Relaxed structures: amorphous SiO2/HfO2 with an oxide layer of 75% Mg and 25% Te

Each slab has the added oxide between SiO2 below and HfO2 above. Learned potentials melted, quenched and relaxed it. DFT then relaxed only its middle, for up to 12 steps.

A slab (Hf24Mg6O106Si24Te2), relaxed in r2SCAN:
162
Lattice="10.5 0 0 0 10.5 0 0 0 29" pbc="T T F"
O 2.996 5.014 5.275
O 5.246 6.572 5.615
O 5.366 3.873 5.676
Si 4.455 5.193 5.978
O 0.257 4.085 6.239
O 7.318 8.254 6.21
Si 1.819 4.564 6.342
O 7.016 1.911 6.414
O 10.146 8.079 6.564
Si 5.887 7.631 6.7
O 3.101 0.407 6.796
Si 5.922 2.995 6.936
O 2.465 3.141 6.863
O 1.563 6.036 7.006
Si 8.675 8.676 7.048
O 4.772 8.794 6.953
O 8.685 10.321 7.097
Si 8.118 1.306 7.448
Si 0.922 7.451 7.445
O 2.119 8.527 7.382
Si 3.167 1.871 7.544
Si 3.418 9.474 7.529
O 9.255 2.443 7.559
O 4.248 5.209 7.636
O 4.739 2.2 7.692
Si 10.026 3.853 7.692
O 6.521 4.073 8.027
O 9.201 5.213 8.093
O 6.17 6.789 8.073
Si 5.619 5.339 8.546
O 8.483 7.932 8.473
O 0.644 3.569 8.846
O 7.323 1.287 8.863
O 0.328 7.123 8.938
O 2.486 1.594 8.999
Si 9.276 6.598 8.992
O 3.622 9.763 9.132
Si 2.74 0.3 9.967
O 9.214 0.03 10.051
O 5.348 5.367 10.117
O 1.311 10.05 10.225
Si 7.79 0.791 10.341
O 8.639 6.213 10.439
Si 0.602 3.446 10.469
Si 0.076 0.369 10.854
O 0.595 1.897 10.858
O 6.534 0.02 10.98
O 1.924 4.227 11.031
O 9.714 3.999 11.17
O 3.521 0.594 11.336
O 7.613 8.304 11.318
O 8.266 1.873 11.452
O 6.856 3.86 11.629
Si 5.718 4.999 11.63
O 4.882 8.44 11.615
Si 8.105 6.881 11.832
Si 6.293 9.124 11.769
Si 8.403 3.383 11.977
O 10.332 0.034 12.387
O 4.251 4.769 12.37
Si 2.564 4.883 12.378
O 6.591 6.186 12.425
O 2.156 6.439 12.614
Mg 3.305 7.999 12.554
Si 3.148 0.346 12.909
O 9.176 6.84 13.003
O 2.292 9.511 13.157
O 2.442 1.725 13.286
O 6.611 9.258 13.405
O 8.713 3.74 13.532
O 1.593 4.272 13.59
Mg 0.32 5.963 13.596
O 4.494 0.22 13.857
Te 10.278 9.95 14.164
O 8.763 0.615 14.293
Mg 5.837 6.359 14.428
Si 5.37 9.487 14.424
O 4.549 8.065 14.521
Hf 1.536 2.579 14.748
O 0.825 0.627 15.177
O 4.374 5.539 15.321
O 7.425 5.877 15.438
Hf 8.597 4.222 15.489
O 10.081 5.935 15.491
Mg 8.68 7.39 15.734
O 3.059 3.139 15.817
O 6.077 9.867 15.849
O 10.435 3.101 15.944
Hf 7.789 0.577 16.008
O 7.56 2.59 16.023
Mg 3.334 7.337 15.968
O 9.096 9.367 16.142
Si 3.426 4.658 16.245
O 2.125 5.65 16.344
O 1.107 8.081 16.901
Hf 0.414 6.252 17.347
O 4.039 8.083 17.605
O 9.043 0.827 17.692
O 9.22 4.425 17.705
O 3.969 0.792 17.844
O 4.011 4.514 17.762
O 9.273 7.514 17.795
O 6.452 0.801 17.896
Hf 10.37 2.551 17.932
Hf 10.496 9.539 17.866
Mg 5.278 9.605 17.919
Te 5.252 2.342 18.047
O 1.052 0.848 18.095
O 1.391 3.42 18.765
O 6.931 6.007 19.041
O 1.709 6.193 18.979
O 6.945 9.274 19.126
O 1.621 9.265 19.25
Hf 2.683 0.531 19.336
O 6.744 2.747 19.331
Hf 3.066 7.776 19.279
Hf 7.905 0.654 19.377
Hf 8.066 4.447 19.38
Hf 2.888 4.549 19.392
Hf 8.033 7.592 19.378
O 4.038 2.545 19.702
O 9.31 2.49 19.749
O 9.419 9.618 19.702
O 4.11 9.584 19.847
O 9.371 5.982 19.928
O 4.113 6.121 19.934
O 2.958 0.812 21.478
O 8.209 0.812 21.467
O 2.959 4.29 21.476
O 8.21 4.289 21.468
O 2.971 7.8 21.473
O 8.222 7.8 21.463
O 0.239 0.802 21.674
O 5.487 0.802 21.673
O 0.239 4.295 21.674
O 5.488 4.295 21.673
O 0.249 7.799 21.664
O 5.498 7.8 21.661
Hf 9.635 9.549 21.949
Hf 4.371 2.549 21.964
Hf 9.622 2.548 21.957
Hf 4.383 6.048 21.955
Hf 9.635 6.047 21.951
Hf 4.382 9.55 21.957
Hf 6.972 7.798 23.049
Hf 1.712 0.8 23.065
Hf 6.966 0.801 23.056
Hf 1.714 4.295 23.064
Hf 6.966 4.295 23.057
Hf 1.72 7.797 23.058
O 8.259 2.55 23.436
O 3.008 2.551 23.445
O 3.017 6.048 23.428
O 8.267 6.047 23.419
O 3.016 9.551 23.429
O 8.267 9.552 23.418
O 0.565 2.548 23.487
O 5.817 2.55 23.485
O 0.576 6.051 23.481
O 5.827 6.053 23.477
O 0.575 9.545 23.48
O 5.828 9.546 23.479

A slab (Hf24Mg6O106Si24Te2), relaxed in r2SCAN:
162
Lattice="10.5 0 0 0 10.5 0 0 0 29" pbc="T T F"
O 10.183 8.895 5.411
O 0.717 1.18 5.634
O 9.416 6.224 5.682
O 10.373 3.712 5.76
O 7.665 4.291 6.031
O 4.187 0.811 6.129
Si 0.645 10.102 6.106
O 5.076 3.48 6.174
Si 9.2 7.764 6.177
O 7.568 8.087 6.23
O 2.51 2.918 6.31
Si 9.216 4.729 6.335
O 2.205 9.547 6.261
Si 0.905 2.618 6.436
O 4.89 8.663 6.584
Si 3.995 2.358 6.703
O 5.842 6.102 6.741
Si 6.223 4.49 6.779
Si 3.746 9.859 6.802
Si 6.169 7.696 7.039
O 10.27 10.38 7.439
O 9.73 7.758 7.711
O 9.373 4.705 7.966
O 0.59 2.769 8.056
O 4.166 2.169 8.323
O 6.368 3.982 8.307
O 3.679 10.112 8.422
Si 9.988 9.17 8.453
O 6.127 0.39 8.604
O 6.428 7.874 8.663
Si 10.389 3.931 8.978
Si 4.596 0.791 9.085
O 0.977 9.071 9.073
O 8.571 9.499 9.13
Si 6.93 9.461 9.236
O 0.977 4.885 9.707
Si 6.016 4.231 9.847
O 9.481 3.215 10.119
O 4.412 4 10.244
O 6.625 5.553 10.516
O 4.317 1.187 10.632
Si 1.182 8.505 10.63
O 6.426 2.886 10.774
O 6.614 9.655 10.804
O 0.315 7.127 10.886
Si 4.767 2.668 11.136
O 2.685 8.204 11.13
Si 0.893 5.613 11.17
O 0.494 9.71 11.504
O 0.565 1.904 11.731
Si 9.897 3.068 11.679
O 4.704 6.601 11.925
O 2.261 5.79 11.979
Si 6.259 6.172 12.018
O 10.485 4.567 12.069
O 7.056 7.565 12.248
Si 3.211 7.104 12.292
Si 6.619 9.125 12.334
Si 0.717 0.468 12.449
O 8.72 2.674 12.684
O 4.733 2.838 12.71
Mg 6.826 3.248 12.784
O 6.713 5.123 13.136
O 5.266 9.527 13.075
O 7.798 9.762 13.323
O 2.035 0.308 13.422
O 10.229 0.497 13.812
O 3.113 7.641 13.777
Te 4.739 1.26 14.289
Mg 8.52 1.385 14.299
O 6.579 1.828 14.307
Mg 4.482 8.662 14.624
Si 1.112 0.573 14.795
Te 9.284 4.92 14.79
Si 8.034 9.078 14.808
O 9.217 8.032 14.878
O 6.635 8.153 15.194
O 1.298 2.033 15.344
O 8.53 3.285 15.401
O 4.566 2.691 15.571
O 0.337 5.247 15.78
O 4.646 10.4 15.783
O 8.186 10.384 15.788
O 1.102 9.937 15.924
O 7.881 5.755 15.958
Mg 6.544 2.981 16.091
O 5.101 6.18 16.067
Si 6.579 6.788 16.082
Mg 2.749 2.829 16.177
Mg 0.002 8.236 16.209
O 2.802 4.201 17.523
O 6.542 1.65 17.606
O 2.839 1.504 17.71
O 6.377 4.327 17.694
O 9.974 6.81 17.716
O 6.83 7.036 17.689
O 9.899 9.386 17.742
O 9.916 1.402 17.811
O 2.75 6.682 17.771
O 2.908 9.462 17.801
O 6.373 9.602 17.844
Hf 4.6 0.096 17.934
O 9.79 4.235 17.897
Hf 4.445 5.413 17.912
Hf 1.134 0.101 18.037
Hf 8.17 0.138 17.956
Hf 1.039 5.37 17.998
Hf 8.168 5.364 18.198
Hf 9.851 2.738 19.299
Hf 2.859 2.763 19.305
Hf 6.349 2.795 19.276
Hf 2.883 8.041 19.276
Hf 9.896 8.048 19.34
Hf 6.405 8.193 19.34
O 1.163 3.891 19.446
O 4.556 3.91 19.38
O 1.138 9.16 19.526
O 4.621 9.166 19.538
O 8.175 9.202 19.529
O 8.053 3.895 19.607
O 4.718 6.62 19.556
O 1.168 1.358 19.74
O 4.671 1.367 19.651
O 8.104 1.37 19.705
O 1.086 6.584 19.734
O 8.19 6.627 19.774
O 2.891 2.491 21.404
O 6.391 2.489 21.404
O 9.897 2.493 21.406
O 2.89 7.741 21.402
O 6.394 7.737 21.4
O 9.902 7.743 21.403
O 2.888 5.213 21.601
O 6.39 5.211 21.597
O 9.891 5.214 21.597
O 2.892 10.464 21.604
O 6.391 10.461 21.598
O 9.893 10.464 21.602
Hf 1.142 1.079 21.89
Hf 4.641 1.077 21.889
Hf 8.141 1.075 21.889
Hf 1.14 6.33 21.886
Hf 4.639 6.325 21.883
Hf 8.14 6.326 21.885
Hf 2.887 3.741 22.989
Hf 6.388 3.739 22.989
Hf 9.891 3.743 22.989
Hf 2.892 8.989 22.989
Hf 6.391 8.987 22.987
Hf 9.894 8.992 22.991
O 1.141 2.449 23.362
O 4.639 2.444 23.362
O 8.137 2.444 23.36
O 1.137 4.891 23.416
O 4.639 4.885 23.41
O 8.139 4.887 23.412
O 1.141 7.697 23.363
O 4.642 7.692 23.356
O 8.142 7.694 23.356
O 1.143 10.139 23.419
O 4.643 10.134 23.414
O 8.139 10.136 23.415

A slab (Hf24Mg6O106Si24Te2), relaxed in r2SCAN:
162
Lattice="10.5 0 0 0 10.5 0 0 0 29" pbc="T T F"
O 1.71 0.561 5.402
O 2.025 3.406 5.529
O 8.828 3.955 5.84
O 2.77 6.049 5.792
O 9.518 6.581 5.782
O 4.935 7.755 5.905
O 2.35 8.626 5.91
O 10.242 9.147 5.876
Si 1.447 2 6.123
O 10.325 1.927 6.245
Si 1.227 9.735 6.245
O 7.623 1.511 6.35
Si 3.375 7.465 6.36
Si 2.111 4.739 6.505
O 7.717 8.217 6.456
Si 8.882 2.516 6.617
Si 9.522 5.212 6.624
Si 9.323 7.994 6.564
Si 6.15 8.318 6.876
O 0.576 4.932 7.004
O 5.924 9.937 6.969
Si 6.875 0.625 7.516
O 2.175 1.933 7.58
O 3.033 4.495 7.801
O 1.116 10.161 7.835
O 8.635 5.38 7.992
O 3.365 7.484 7.985
O 9.944 7.774 8.07
O 8.842 2.826 8.215
O 5.944 7.46 8.256
O 8.086 10.448 8.362
O 5.98 1.523 8.509
Si 1.67 0.915 8.732
Si 8.258 4.146 8.967
Si 4.543 7.228 9.075
O 6.67 3.954 9.19
Si 3.433 4.434 9.347
O 2.87 0.083 9.472
O 1.515 8.19 9.507
Si 5.804 2.649 9.626
O 4.287 3.111 9.635
Si 10.414 8.081 9.598
O 4.331 5.753 9.706
O 0.859 1.832 9.778
Si 8.423 10.403 9.971
O 9.714 9.466 10.078
O 4.131 8.336 10.22
Si 2.656 9.118 10.154
O 2.153 4.175 10.285
O 8.9 4.379 10.413
O 7.012 9.97 10.708
O 10.076 7.081 10.817
O 8.861 1.212 10.857
Si 1.502 2.833 10.95
O 6.106 1.98 11.071
O 2.197 9.338 11.655
Si 6.333 0.515 11.778
O 2.356 1.814 11.828
O 0.355 3.461 11.877
Si 9.417 4.185 11.932
O 4.973 0.048 12.458
Si 8.82 1.458 12.499
Si 10.22 7 12.469
Mg 1.308 0.283 12.579
O 8.549 3.048 12.71
O 9.413 5.574 12.746
Mg 3.75 9.07 12.742
O 1.304 6.671 12.799
O 7.42 0.744 12.989
Mg 3.674 1.417 13.195
O 10.031 0.717 13.274
O 9.698 8.242 13.321
O 2.707 10.335 13.958
O 3.521 7.686 14.059
Si 2.172 6.724 14.169
O 3.018 2.632 14.397
O 2.536 5.246 14.651
Mg 9.716 9.683 14.662
O 1.357 7.597 15.281
Si 2.813 3.816 15.381
O 8.846 2.324 15.536
Hf 2.514 9.186 15.564
Te 5.787 8.014 15.861
Te 7.21 1.603 15.954
O 0.858 10.317 16.026
O 8.117 10.307 15.982
O 4.641 9.5 16.086
Mg 0.139 1.964 16.274
O 4.144 3.943 16.306
O 1.506 3.568 16.397
O 4.662 6.79 16.621
O 7.007 3.025 17.458
O 6.777 8.357 17.465
O 2.594 8.704 17.641
O 6.42 0.615 17.801
Hf 4.642 4.987 17.843
O 2.803 0.784 17.912
O 9.891 0.837 17.915
O 9.846 3.431 17.872
O 9.808 5.954 17.865
O 9.885 8.76 17.878
O 6.538 5.702 17.985
O 2.76 5.774 17.992
Hf 0.979 4.762 18.064
Hf 8.216 9.895 18.116
Mg 4.494 10.09 18.115
Hf 1.067 9.976 18.212
Hf 8.222 4.623 18.306
O 4.629 3.242 19.025
Hf 6.391 2.033 19.328
Hf 2.893 7.396 19.311
O 4.681 8.472 19.283
Hf 2.994 2.018 19.42
Hf 9.903 2.127 19.448
O 1.355 3.254 19.353
Hf 6.349 7.301 19.378
Hf 9.881 7.362 19.399
O 8.037 8.496 19.605
O 1.154 8.505 19.684
O 8.14 0.731 19.78
O 8.082 3.271 19.773
O 1.027 5.974 19.827
O 4.637 6.005 19.812
O 1.091 0.765 19.878
O 4.703 0.802 19.86
O 8.194 5.972 19.881
O 2.883 1.892 21.508
O 6.384 1.899 21.513
O 9.877 1.896 21.502
O 2.892 7.141 21.503
O 6.399 7.147 21.507
O 9.882 7.142 21.498
O 2.889 4.613 21.704
O 6.388 4.62 21.71
O 9.887 4.614 21.7
O 2.89 9.865 21.695
O 6.389 9.869 21.703
O 9.885 9.868 21.692
Hf 1.136 0.481 21.981
Hf 4.639 0.484 21.994
Hf 8.136 0.488 21.987
Hf 1.138 5.727 21.985
Hf 4.639 5.732 21.992
Hf 8.141 5.735 21.989
Hf 2.884 3.142 23.096
Hf 6.385 3.149 23.1
Hf 9.884 3.143 23.092
Hf 2.89 8.394 23.086
Hf 6.394 8.397 23.092
Hf 9.889 8.396 23.082
O 1.129 1.847 23.457
O 4.631 1.85 23.47
O 8.137 1.854 23.465
O 1.135 4.29 23.519
O 4.633 4.293 23.524
O 8.138 4.298 23.521
O 1.138 7.099 23.451
O 4.644 7.1 23.462
O 8.148 7.103 23.464
O 1.139 9.541 23.507
O 4.639 9.541 23.516
O 8.141 9.547 23.514

A slab (Hf24Mg6O106Si24Te2), relaxed in r2SCAN:
162
Lattice="10.5 0 0 0 10.5 0 0 0 29" pbc="T T F"
O 8.546 9.016 5.355
O 9.991 1.163 5.552
O 8.214 6.169 5.584
O 1.482 3.083 5.98
O 9.409 3.753 5.997
Si 7.879 7.685 6.118
Si 9.007 10.452 6.106
O 6.736 4.058 6.181
O 7.59 0.715 6.323
Si 10.462 2.546 6.341
O 2.165 5.665 6.264
O 6.249 7.796 6.274
Si 8.198 4.75 6.427
O 4.088 3.887 6.601
O 3.49 7.952 6.567
Si 2.477 4.132 6.748
O 5.176 10.099 6.789
Si 4.969 8.501 7.011
Si 5.566 3.624 7.229
Si 2.273 7.023 7.162
O 0.841 7.789 7.211
Si 6.334 0.602 7.341
O 9.816 9.944 7.431
O 5.664 2.043 7.542
O 8.616 7.689 7.556
O 10.492 2.224 7.923
Si 10.016 8.405 7.932
O 8.33 4.993 8.044
O 2.137 4.033 8.333
O 5.89 4.426 8.628
O 4.992 8.235 8.6
O 6.987 0.029 8.706
O 2.608 6.528 8.687
Si 7.31 4.896 9.308
Si 10.418 1.519 9.353
Si 3.606 7.641 9.514
O 10.278 8.275 9.519
O 0.588 0.1 9.627
Si 1.479 4.021 9.811
O 7.022 6.454 9.79
O 8.865 1.514 9.858
O 0.14 4.906 9.889
Si 7.622 0.469 10.127
O 2.444 8.647 10.104
O 0.959 2.472 10.206
O 8.143 4.223 10.49
Mg 8.679 7.728 10.636
Si 1.01 9.384 10.631
O 4.46 6.993 10.725
O 8.3 9.745 10.932
O 6.375 0.995 11.012
O 2.527 4.375 11.004
Si 6.028 6.681 11.087
Si 9.575 4.746 11.184
O 9.463 6.276 11.732
O 6.005 5.239 11.839
O 1.843 10.478 11.788
O 6.806 7.816 11.892
O 10.477 8.855 11.874
Mg 0.685 2.073 12.21
O 10.111 3.684 12.203
Si 5.653 0.597 12.434
O 4.449 9.845 12.411
Si 2.478 4.372 12.653
Mg 0.476 7.13 12.768
Si 2.824 9.836 12.937
Hf 8.821 9.782 12.943
O 5.011 1.845 13.082
O 9.845 1.003 13.241
O 2.053 2.928 13.213
O 1.775 5.719 13.203
O 6.816 10.208 13.236
O 4.003 4.421 13.332
Si 5.437 5.167 13.346
O 2.332 8.335 13.261
Mg 5.691 8.518 13.35
O 5.09 6.705 13.772
Mg 3.528 2.148 14.216
Mg 3.118 6.831 14.186
O 2.856 0.193 14.338
O 9.151 8.342 14.303
O 6.478 4.599 14.425
O 8.395 2.813 14.527
Si 9.41 1.607 14.725
O 8.616 0.199 15.209
Si 7.165 3.461 15.36
O 4.179 8.384 15.442
O 6.121 2.275 15.601
O 0.618 9.554 15.61
O 0.062 1.965 15.751
O 3.357 5.879 15.893
O 3.411 2.595 16.137
Te 9.389 9.172 16.12
Hf 2.589 9.687 16.222
Te 5.252 7.049 16.352
O 6.593 8.448 16.68
O 7.683 4.068 16.776
Hf 3.067 4.369 17.028
Hf 5.066 1.927 17.197
O 4.201 0.029 17.317
O 2.193 8.183 17.426
O 1.819 0.548 17.613
O 1.144 3.898 17.554
O 5.086 3.928 17.647
Hf 0.332 1.837 17.718
O 9.474 0.292 17.901
O 6.638 0.724 17.857
O 4.694 7.51 18.124
Hf 5.754 9.392 18.312
Hf 7.805 4.231 18.765
O 3.397 5.316 18.829
O 9.339 2.705 18.922
O 9.345 5.373 18.956
O 4.16 2.158 19.183
Hf 2.784 7.676 19.218
Hf 2.931 0.481 19.343
Hf 8.056 0.881 19.259
Hf 0.452 4.41 19.374
O 6.369 5.365 19.631
O 4.198 9.402 19.612
O 1.375 2.327 19.703
Hf 4.707 4.121 19.651
O 7.119 9.593 19.738
O 6.86 2.575 19.751
O 1.372 6.109 19.824
O 1.697 9.364 19.82
O 2.934 0.662 21.419
O 8.186 0.665 21.428
O 2.933 4.167 21.421
O 8.183 4.168 21.428
O 2.935 7.665 21.42
O 8.186 7.664 21.427
O 0.406 0.67 21.619
O 5.658 0.672 21.619
O 0.405 4.169 21.616
O 5.657 4.171 21.619
O 0.407 7.669 21.618
O 5.659 7.671 21.621
Hf 1.52 2.42 21.904
Hf 6.772 2.421 21.911
Hf 1.521 5.919 21.904
Hf 6.773 5.92 21.913
Hf 1.522 9.419 21.905
Hf 6.774 9.42 21.912
Hf 4.185 0.668 23.005
Hf 9.438 0.669 23.011
Hf 4.186 4.169 23.005
Hf 9.438 4.169 23.01
Hf 4.186 7.669 23.006
Hf 9.438 7.668 23.01
O 0.084 2.42 23.432
O 2.891 2.417 23.375
O 5.332 2.42 23.433
O 8.142 2.421 23.384
O 0.086 5.918 23.431
O 2.893 5.921 23.376
O 5.332 5.919 23.433
O 8.143 5.921 23.386
O 0.085 9.42 23.431
O 2.892 9.417 23.377
O 5.332 9.422 23.432
O 8.144 9.416 23.385

A slab (Hf24Mg6O106Si24Te2), relaxed in r2SCAN:
162
Lattice="10.5 0 0 0 10.5 0 0 0 29" pbc="T T F"
O 1.194 2.421 5.455
O 9.444 0.815 5.814
O 1.853 4.984 5.838
O 3.773 2.955 5.88
O 1.628 7.661 5.933
O 5.391 8.342 6.089
O 7.312 9.922 6.114
O 5.031 0.62 6.229
Si 2.246 3.444 6.173
O 3.962 6.274 6.159
O 1.341 10.381 6.234
Si 0.433 1.247 6.277
O 9.752 8.802 6.403
Si 2.404 6.354 6.528
O 6.418 5.698 6.66
Si 0.856 8.887 6.671
Si 5.823 9.786 6.702
Si 8.786 10.09 6.666
Si 4.861 2.137 6.787
O 6.269 3.005 6.799
Si 5.295 6.881 6.802
Si 6.443 4.4 7.652
O 0.125 1.775 7.78
O 2.088 3.343 7.771
O 2.34 6.485 8.157
O 4.353 1.982 8.338
O 1.108 8.76 8.269
O 5.719 9.681 8.331
O 8.699 10.322 8.282
O 5.27 7.155 8.404
O 5.158 4.375 8.648
O 7.704 4.504 8.683
Si 0.986 2.712 8.76
Si 1.553 7.498 9.17
Si 5.941 8.342 9.26
O 0.121 3.906 9.407
Si 4.69 3.091 9.505
O 7.549 8.229 9.482
Si 8.377 9.632 9.682
Si 8.975 4.288 9.811
O 1.62 1.815 9.952
O 2.753 8.016 10.098
O 0.577 6.783 10.233
O 5.873 2.493 10.435
O 9.802 9.459 10.408
O 3.575 3.596 10.555
O 3.282 10.449 10.62
O 7.449 0.03 10.657
O 8.438 2.999 10.71
O 5.209 8.531 10.67
O 8.942 5.508 10.811
Si 3.683 8.943 10.944
Si 2.186 1 11.202
Si 7.018 2.9 11.492
Si 0.742 6.827 11.857
Si 10.267 9.737 11.932
O 0.943 0.352 12.013
Si 3.2 3.399 12.146
O 2.304 6.5 12.22
Si 7.429 0.152 12.284
O 3.189 1.708 12.321
O 6.652 4.32 12.257
O 0.482 8.358 12.34
O 1.704 3.783 12.392
O 7.158 1.726 12.606
Mg 8.418 5.451 12.638
O 3.525 8.772 12.586
O 8.934 10.172 12.763
O 6.236 9.815 12.958
O 4.329 4.017 13.134
O 10.428 6.05 13.052
Si 3.25 7.254 13.271
Si 5.656 5.082 13.44
O 4.683 6.519 13.358
Mg 0.315 4.101 13.534
Mg 4.405 10.459 13.525
O 6.965 6.26 13.708
Mg 6.197 8.097 14.005
O 8.841 4.161 14.177
O 2.522 7.428 14.687
O 10.206 1.878 14.772
O 4.926 1.215 14.889
O 0.077 8.98 14.88
O 5.897 4.451 15.002
Hf 0.389 7.05 15.121
O 4.612 9.014 15.112
O 7.235 8.987 15.448
O 0.543 4.555 15.51
Mg 7.605 5.487 15.451
O 9.032 6.837 15.642
Hf 0.167 0.135 15.924
Hf 5.024 2.867 15.878
Te 9.619 3.338 15.865
Hf 5.909 10.332 16.213
O 3.049 3.246 16.255
O 1.958 10.22 16.393
Hf 3.091 8.608 16.525
O 6.559 1.813 16.866
O 1.349 7.203 16.897
Hf 8.123 8.06 17.028
O 0.102 2.124 17.258
O 7.084 6.258 17.348
O 9.548 9.656 17.29
O 4.307 10.168 17.419
O 6.715 9.416 17.868
O 4.785 3.016 17.999
Te 2.887 3.222 18.145
O 9.62 5.836 18.159
O 3.818 7.81 18.224
O 2.969 5.085 18.442
Hf 0.942 6.173 18.665
O 8.339 3.659 18.837
Hf 6.649 2.411 18.926
O 8.465 7.938 19.085
Hf 5.107 9.29 19.094
O 8.336 1.081 19.165
Hf 9.972 2.487 19.168
Hf 7.862 5.825 19.16
Mg 4.595 6.095 19.226
Hf 9.315 9.818 19.312
O 0.695 4.118 19.544
O 0.378 0.654 19.616
O 6.139 4.475 19.602
O 5.754 0.73 19.651
O 5.936 7.523 19.686
O 0.725 7.787 19.654
O 4.561 2.471 21.262
O 9.812 2.472 21.26
O 4.56 5.974 21.26
O 9.81 5.974 21.259
O 4.56 9.471 21.259
O 9.811 9.474 21.258
O 1.839 2.465 21.456
O 7.089 2.466 21.457
O 1.839 5.963 21.456
O 7.089 5.964 21.458
O 1.839 9.465 21.456
O 7.089 9.465 21.455
Hf 0.726 0.715 21.745
Hf 5.976 0.714 21.744
Hf 0.726 4.215 21.744
Hf 5.976 4.216 21.745
Hf 0.727 7.715 21.742
Hf 5.976 7.715 21.744
Hf 3.312 2.464 22.846
Hf 8.563 2.465 22.846
Hf 3.311 5.964 22.845
Hf 8.562 5.965 22.844
Hf 3.312 9.463 22.844
Hf 8.562 9.465 22.845
O 4.607 0.717 23.216
O 9.858 0.72 23.218
O 4.607 4.219 23.217
O 9.858 4.22 23.214
O 4.607 7.719 23.217
O 9.858 7.72 23.215
O 2.167 0.714 23.27
O 7.417 0.715 23.269
O 2.166 4.214 23.27
O 7.417 4.215 23.273
O 2.167 7.713 23.268
O 7.417 7.715 23.27

A slab (Hf24Mg6O106Si24Te2), relaxed in r2SCAN:
162
Lattice="10.5 0 0 0 10.5 0 0 0 29" pbc="T T F"
O 4.05 3.231 5.495
O 6.595 4.036 5.567
O 1.349 4.02 5.747
O 7.47 6.649 5.758
O 6.12 1.372 5.904
O 5.039 7.69 5.913
O 3.249 5.728 5.978
Si 5.555 2.891 6.08
O 6.96 9.418 6.115
Si 2.902 4.169 6.227
O 9.084 4.483 6.166
Si 7.578 5.099 6.332
Si 6.583 7.89 6.394
O 8.576 0.774 6.586
Si 0.034 3.964 6.732
Si 3.808 7.034 6.742
Si 7.029 0.372 6.841
O 2.605 8.134 6.851
O 0.008 2.388 7.12
O 0.534 10.145 7.084
Si 9.966 0.881 7.396
O 5.448 2.96 7.686
Si 1.488 8.949 7.737
O 2.979 3.756 7.819
O 0.316 5.029 7.923
O 6.995 5.216 7.867
O 6.71 7.757 8.019
O 4.504 6.445 8.116
O 0.514 7.755 8.293
O 6.599 0.377 8.465
Si 4.164 3.02 8.643
Si 6.077 6.374 8.585
O 2.411 9.719 8.823
O 9.461 0.794 8.926
Si 0.559 6.25 8.934
O 3.743 1.508 9.051
Si 7.865 0.667 9.502
Si 2.629 0.54 9.77
O 1.963 6.096 9.762
O 1.273 1.462 9.992
O 4.862 3.618 9.975
O 9.876 6.164 10.014
O 6.411 6.327 10.201
O 7.25 1.977 10.258
O 7.916 9.797 10.345
Si 6.055 2.906 10.909
O 10.429 3.783 11.045
Si 0.526 2.251 11.237
O 3.11 10.385 11.188
Si 2.416 6.256 11.318
Si 10.047 5.351 11.397
O 5.448 9.371 11.419
O 6.836 4.151 11.518
O 3.073 7.752 11.531
Si 7.024 5.756 11.636
Si 7.085 9.36 11.654
O 9.795 1.387 11.878
Si 3.882 9.123 11.909
O 5.184 2.167 12.04
O 3.305 5.14 11.975
O 8.638 5.654 12.123
O 1.795 2.378 12.235
O 0.899 6.031 12.187
O 7.576 8.002 12.27
O 7.406 0.203 12.627
Mg 3.613 3.325 12.578
O 6.041 6.143 12.914
Si 8.862 0.841 13.127
Mg 5.247 0.692 13.313
O 4.027 9.351 13.514
O 9.77 10.22 13.871
O 3.483 1.593 14.075
Mg 1.892 5.638 14.104
O 8.543 2 14.184
Si 5.1 5.795 14.189
Mg 7.426 7.741 14.188
Te 1.621 2.011 14.297
O 2.308 3.772 14.254
O 3.665 6.586 14.297
O 4.957 4.225 14.503
O 9.268 7.5 14.886
O 6.703 9.38 14.889
O 5.837 1.395 15.142
O 1.728 8.688 15.163
Hf 10.316 9.048 15.324
O 5.938 6.613 15.383
Hf 3.606 8.342 15.432
O 7.964 4.586 15.477
Hf 4.123 2.768 15.817
O 1.008 5.676 15.841
Mg 9.557 5.793 15.788
Hf 7.671 2.651 15.864
Si 6.102 10.415 15.919
O 2.114 2.09 16.125
O 4.676 9.767 16.448
Hf 6.732 5.513 16.888
O 7.198 0.446 17.021
O 6.138 3.51 17.1
O 3.469 7.164 17.145
O 9.057 2.826 17.162
O 10.129 9.838 17.155
O 8.371 6.553 17.261
O 4.376 1.639 17.416
O 3.486 4.002 17.368
Hf 1.939 5.585 17.657
O 2.253 0.008 17.871
Mg 1.988 2.341 18.029
O 0.575 6.942 18.35
O 0.887 4.027 18.363
O 5.803 5.789 18.608
Hf 4.145 0.051 18.836
Te 0.657 10.124 18.767
O 0.43 1.489 18.916
Hf 4.832 3.128 18.872
O 5.706 9.191 18.881
Hf 7.284 0.036 19.007
Hf 9.657 3.221 18.996
Hf 9.28 6.978 19.005
Hf 4.402 7.19 19.029
O 5.797 1.414 19.351
O 3.147 5.639 19.431
O 8.434 8.815 19.449
O 8.374 1.686 19.545
O 3.24 1.942 19.54
O 8.71 5.087 19.463
O 3.215 8.796 19.547
O 4.473 0.022 21.147
O 9.722 0.023 21.14
O 4.471 3.518 21.148
O 9.72 3.52 21.143
O 4.468 7.016 21.142
O 9.718 7.018 21.136
O 1.943 0.021 21.341
O 7.19 0.018 21.338
O 1.94 3.519 21.342
O 7.19 3.517 21.34
O 1.937 7.019 21.331
O 7.188 7.018 21.33
Hf 3.057 1.771 21.632
Hf 8.306 1.768 21.625
Hf 3.054 5.271 21.625
Hf 8.304 5.268 21.619
Hf 3.054 8.768 21.623
Hf 8.304 8.768 21.617
Hf 0.468 0.018 22.728
Hf 5.719 0.015 22.732
Hf 0.465 3.519 22.731
Hf 5.718 3.517 22.733
Hf 0.465 7.018 22.723
Hf 5.717 7.016 22.726
O 4.42 1.771 23.111
O 9.669 1.771 23.103
O 1.61 5.271 23.149
O 4.419 5.271 23.103
O 6.862 5.269 23.147
O 9.667 5.274 23.099
O 1.612 8.766 23.148
O 4.42 8.767 23.098
O 6.864 8.764 23.148
O 9.669 8.77 23.093
O 1.611 1.769 23.155
O 6.863 1.765 23.152
